Relaxed structures: P63/mmc Ti(0001) on C2/m MnPS3(001)

4 cells of Ti(0001) on 1 of MnPS3(001), with [2-1-10] along [1-10]; the film is strained by +2.9% and +2.8% in the plane and −1.8% along its normal. The learned potential PET-MAD placed the film on the substrate, for up to three pairs of terminations. DFT then relaxed up to 6 Å on each side of the interface, with the rest of the substrate held and the rest of the film rigid, and the same atoms of each slab alone.

The strained slab of P63/mmc Ti(0001) alone (Ti20), relaxed in r2SCAN+rVV10:
20
Lattice="3.0137 -5.2192 0 6.0274 0 0 0 0 22.4" pbc="T T F"
Ti 3.029 -3.49 6.784
Ti 6.046 -3.485 6.787
Ti 1.52 -0.88 6.785
Ti 4.54 -0.877 6.787
Ti 4.544 -4.361 8.887
Ti 7.558 -4.36 8.89
Ti 3.037 -1.752 8.887
Ti 6.051 -1.751 8.892
Ti 3.039 -3.494 11.2
Ti 6.053 -3.494 11.2
Ti 1.533 -0.884 11.2
Ti 4.546 -0.884 11.2
Ti 4.54 -4.36 13.516
Ti 7.554 -4.36 13.516
Ti 3.033 -1.75 13.516
Ti 6.047 -1.75 13.516
Ti 3.033 -3.495 15.645
Ti 6.047 -3.495 15.645
Ti 1.526 -0.886 15.645
Ti 4.54 -0.886 15.645
